Relaxed point defects in Y3InO6 (R-3)

Each is one defect in a periodic cell, named by the atoms that it adds and removes. Nearby atoms may have rearranged, and its site needn't be the most stable one. Unless it was free, the lattice is the bulk crystal's, which may come from another functional.

One interstitial Sc atom (In6O36ScY18, charge +3), loosely relaxed in r2SCAN:
61
Lattice="4.7601 -8.2447 0 -4.7601 -8.2447 0 0 0 -11.0646" pbc="T T T"
In -4.757 -8.243 -10.979
O -1.203 -12.424 -10.369
O 1.85 -11.322 -10.368
O -0.631 -9.234 -10.369
Y 0.965 -7.643 -9.676
Y -2.335 -5.256 -9.67
Y 1.382 -3.591 -9.673
O 3.221 -7.986 -9.391
O -3.762 -7.033 -9.381
O 0.556 -1.465 -9.39
In 0.006 -10.993 -9.286
Y -0.955 -13.997 -8.886
Y 3.088 -10.317 -8.889
Y -2.116 -8.661 -8.892
O -0.938 -6.84 -8.783
O 1.641 -5.64 -8.775
O -0.69 -4.005 -8.774
O 0.775 -12.713 -8.174
O -1.872 -10.799 -8.173
O 1.11 -9.466 -8.172
Sc -4.751 -8.241 -7.798
In 0.004 -5.496 -7.366
O -0.66 -14.881 -6.718
O 3.704 -9.622 -6.721
O -3.03 -8.476 -6.718
Y 0.919 -13.177 -6.003
Y -2.344 -10.694 -5.998
Y 1.44 -9.108 -5.999
O 0.639 -7.031 -5.995
O -1.644 -5.281 -6
O 1.016 -4.181 -5.99
O -1.005 -12.342 -5.149
O 1.681 -11.196 -5.136
O -0.656 -9.445 -5.146
In -4.757 -8.245 -5.06
Y -1.425 -7.343 -5.06
Y 2.318 -5.81 -5.061
Y -0.875 -3.337 -5.057
O 2.816 -8.007 -4.413
O -3.577 -6.678 -4.41
O 0.775 -1.802 -4.413
In 0.005 -10.993 -3.743
O -1.134 -7.045 -2.917
O 1.917 -5.71 -2.915
O -0.767 -3.735 -2.915
O 0.621 -12.555 -2.364
O -1.656 -10.744 -2.369
O 1.049 -9.679 -2.362
Y 2.414 -7.904 -2.213
Y -3.282 -6.381 -2.215
Y 0.885 -2.206 -2.22
In 0.005 -5.497 -1.835
Y -1.464 -12.823 -1.458
Y 2.325 -11.348 -1.458
Y -0.844 -8.806 -1.456
O 3.727 -9.56 -1.253
O -0.613 -14.928 -1.246
O -3.091 -8.489 -1.236
O 0.813 -7.242 -0.757
O -1.912 -5.318 -0.756
O 1.115 -3.924 -0.756

One interstitial Sc atom (In6O36ScY18, charge +1), loosely relaxed in r2SCAN:
61
Lattice="4.7601 -8.2447 0 -4.7601 -8.2447 0 0 0 -11.0646" pbc="T T T"
In -4.758 -8.244 -10.915
O -1.217 -12.399 -10.406
O 1.831 -11.343 -10.406
O -0.605 -9.235 -10.406
Y 0.973 -7.658 -9.714
Y -2.358 -5.256 -9.712
Y 1.387 -3.574 -9.715
In 0.003 -10.994 -9.321
O 3.214 -7.996 -9.35
O -3.772 -7.03 -9.328
O 0.559 -1.463 -9.342
Y -0.948 -14.035 -8.937
Y 3.109 -10.29 -8.938
Y -2.157 -8.656 -8.94
O -0.941 -6.835 -8.894
O 1.633 -5.639 -8.881
O -0.689 -4.011 -8.885
O 0.771 -12.706 -8.234
O -1.868 -10.804 -8.234
O 1.1 -9.469 -8.233
Sc -4.754 -8.243 -7.511
In 0.001 -5.496 -7.469
O -0.745 -14.761 -6.779
O 3.638 -9.756 -6.782
O -2.884 -8.462 -6.779
O 0.594 -7.042 -6.126
O -1.635 -5.238 -6.133
O 1.043 -4.212 -6.118
Y 0.899 -13.16 -6.047
Y -2.327 -10.683 -6.047
Y 1.434 -9.131 -6.046
Y -1.466 -7.328 -5.165
Y 2.324 -5.853 -5.165
Y -0.851 -3.31 -5.165
O -1.019 -12.33 -5.15
O 1.672 -11.208 -5.137
O -0.646 -9.441 -5.142
O 2.602 -8.01 -4.521
O -3.474 -6.491 -4.522
O 0.877 -1.987 -4.522
In -4.758 -8.244 -4.168
In 0.002 -10.993 -3.753
O -1.159 -7.058 -2.964
O 1.936 -5.719 -2.964
O -0.771 -3.711 -2.965
O 0.59 -12.566 -2.358
O -1.657 -10.715 -2.364
O 1.071 -9.696 -2.353
Y 2.446 -7.916 -2.244
Y -3.314 -6.402 -2.243
Y 0.875 -2.168 -2.243
In 0.002 -5.497 -1.91
Y -1.491 -12.818 -1.479
Y 2.33 -11.374 -1.478
Y -0.834 -8.789 -1.478
O -0.648 -14.874 -1.082
O 3.692 -9.614 -1.089
O -3.031 -8.487 -1.072
O 0.823 -7.232 -0.802
O -1.911 -5.337 -0.8
O 1.095 -3.92 -0.801

One interstitial Sc atom (In6O36ScY18, charge -1), loosely relaxed in r2SCAN:
61
Lattice="4.7601 -8.2447 0 -4.7601 -8.2447 0 0 0 -11.0646" pbc="T T T"
In -4.756 -8.244 -11.022
O -1.18 -12.443 -10.384
O 1.851 -11.289 -10.382
O -0.664 -9.24 -10.381
Y 0.919 -7.677 -9.717
Y -2.348 -5.195 -9.718
Y 1.434 -3.61 -9.719
O 3.123 -8.004 -9.631
O -3.731 -6.947 -9.612
O 0.611 -1.535 -9.614
In 0.002 -10.992 -9.291
Y -0.906 -14.174 -8.971
Y 3.208 -10.186 -8.97
Y -2.298 -8.621 -8.965
O -0.993 -6.817 -8.899
O 1.646 -5.691 -8.886
O -0.646 -3.974 -8.894
O 0.768 -12.728 -8.231
O -1.885 -10.79 -8.23
O 1.122 -9.459 -8.23
In 0.002 -5.495 -7.499
Sc -0.001 -0.001 -6.855
O -0.822 -14.645 -6.8
O 3.572 -9.881 -6.798
O -2.75 -8.454 -6.794
O 0.572 -7.046 -6.155
O -1.628 -5.218 -6.16
O 1.057 -4.231 -6.142
Y 0.896 -13.129 -6.03
Y -2.296 -10.698 -6.03
Y 1.405 -9.153 -6.028
Y -1.47 -7.304 -5.156
Y 2.306 -5.874 -5.157
Y -0.828 -3.317 -5.158
O -1.016 -12.328 -5.104
O 1.666 -11.209 -5.094
O -0.645 -9.448 -5.1
O 2.391 -8.016 -4.427
O -3.374 -6.315 -4.432
O 0.979 -2.158 -4.434
In -4.757 -8.243 -4.2
In 0.003 -10.992 -3.708
O -1.123 -7.072 -2.958
O 1.929 -5.682 -2.96
O -0.798 -3.734 -2.961
O 0.587 -12.544 -2.306
O -1.635 -10.723 -2.312
O 1.054 -9.71 -2.299
Y 2.431 -7.919 -2.245
Y -3.31 -6.391 -2.247
Y 0.886 -2.177 -2.246
In 0.003 -5.496 -1.912
Y -1.489 -12.826 -1.464
Y 2.338 -11.369 -1.462
Y -0.842 -8.787 -1.462
O -0.661 -14.866 -1.167
O 3.693 -9.633 -1.173
O -3.015 -8.478 -1.153
O 0.784 -7.229 -0.796
O -1.888 -5.304 -0.798
O 1.112 -3.955 -0.797

One interstitial Sc atom (In6O36ScY18, atomic moments summing to 0.7 μB), loosely relaxed in r2SCAN:
61
Lattice="4.7601 -8.2447 0 -4.7601 -8.2447 0 0 0 -11.0646" pbc="T T T"
In -4.757 -8.244 -10.94
O -1.2 -12.422 -10.4
O 1.841 -11.315 -10.399
O -0.635 -9.238 -10.4
Y 0.951 -7.669 -9.72
Y -2.359 -5.23 -9.718
Y 1.408 -3.587 -9.719
O 3.174 -8.001 -9.452
O -3.757 -6.997 -9.422
O 0.581 -1.493 -9.435
In 0.002 -10.993 -9.312
Y -0.931 -14.097 -8.949
Y 3.151 -10.243 -8.948
Y -2.218 -8.642 -8.948
O -0.963 -6.826 -8.914
O 1.636 -5.662 -8.899
O -0.672 -3.997 -8.905
O 0.772 -12.71 -8.235
O -1.873 -10.804 -8.233
O 1.102 -9.465 -8.232
In 0.001 -5.496 -7.498
Sc -4.753 -8.244 -7.134
O -0.799 -14.668 -6.785
O 3.585 -9.847 -6.785
O -2.775 -8.462 -6.783
O 0.58 -7.043 -6.152
O -1.631 -5.225 -6.16
O 1.052 -4.224 -6.145
Y 0.898 -13.129 -6.037
Y -2.299 -10.698 -6.037
Y 1.408 -9.147 -6.035
Y -1.459 -7.31 -5.162
Y 2.305 -5.857 -5.164
Y -0.838 -3.326 -5.163
O -1.019 -12.327 -5.116
O 1.67 -11.209 -5.105
O -0.643 -9.443 -5.108
O 2.473 -8.009 -4.474
O -3.407 -6.376 -4.476
O 0.94 -2.104 -4.477
In -4.756 -8.244 -4.276
In 0.003 -10.993 -3.721
O -1.139 -7.065 -2.96
O 1.931 -5.697 -2.963
O -0.788 -3.726 -2.962
O 0.587 -12.555 -2.322
O -1.646 -10.717 -2.329
O 1.065 -9.703 -2.32
Y 2.444 -7.918 -2.256
Y -3.316 -6.399 -2.258
Y 0.879 -2.169 -2.258
In 0.002 -5.497 -1.908
Y -1.493 -12.824 -1.472
Y 2.336 -11.372 -1.47
Y -0.838 -8.786 -1.472
O -0.649 -14.884 -1.133
O 3.703 -9.612 -1.141
O -3.037 -8.48 -1.121
O 0.814 -7.232 -0.804
O -1.907 -5.33 -0.802
O 1.098 -3.927 -0.803

One interstitial Sc atom (In6O36ScY18, charge +2, atomic moments summing to 0.7 μB), loosely relaxed in r2SCAN:
61
Lattice="4.7601 -8.2447 0 -4.7601 -8.2447 0 0 0 -11.0646" pbc="T T T"
In -4.755 -8.244 -10.927
O -1.205 -12.423 -10.378
O 1.851 -11.323 -10.377
O -0.627 -9.231 -10.378
Y 0.976 -7.654 -9.691
Y -2.351 -5.256 -9.69
Y 1.388 -3.577 -9.692
In 0.007 -10.994 -9.305
O 3.222 -7.994 -9.346
O -3.768 -7.033 -9.331
O 0.559 -1.461 -9.342
Y -0.951 -14.019 -8.887
Y 3.103 -10.303 -8.888
Y -2.137 -8.658 -8.891
O -0.938 -6.837 -8.842
O 1.639 -5.64 -8.829
O -0.686 -4.009 -8.832
O 0.774 -12.708 -8.201
O -1.865 -10.803 -8.202
O 1.105 -9.47 -8.2
Sc -4.751 -8.243 -7.615
In 0.004 -5.497 -7.424
O -0.702 -14.824 -6.704
O 3.677 -9.69 -6.708
O -2.956 -8.464 -6.706
O 0.613 -7.037 -6.069
O -1.636 -5.255 -6.075
O 1.034 -4.201 -6.061
Y 0.91 -13.163 -6.022
Y -2.33 -10.686 -6.024
Y 1.436 -9.123 -6.023
O -1.014 -12.331 -5.144
O 1.675 -11.205 -5.129
O -0.644 -9.443 -5.138
Y -1.437 -7.333 -5.114
Y 2.316 -5.828 -5.114
Y -0.864 -3.331 -5.115
In -4.756 -8.242 -4.584
O 2.653 -8.009 -4.468
O -3.494 -6.534 -4.466
O 0.855 -1.944 -4.468
In 0.005 -10.993 -3.736
O -1.144 -7.055 -2.937
O 1.93 -5.711 -2.937
O -0.771 -3.723 -2.939
O -1.654 -10.725 -2.354
O 0.601 -12.561 -2.346
O 1.066 -9.692 -2.342
Y 2.444 -7.912 -2.227
Y -3.306 -6.4 -2.226
Y 0.878 -2.174 -2.227
In 0.005 -5.497 -1.87
Y -1.482 -12.818 -1.462
Y 2.33 -11.369 -1.462
Y -0.833 -8.795 -1.462
O -0.628 -14.907 -1.159
O 3.713 -9.583 -1.167
O -3.063 -8.486 -1.147
O 0.83 -7.238 -0.775
O -1.915 -5.339 -0.775
O 1.1 -3.913 -0.775
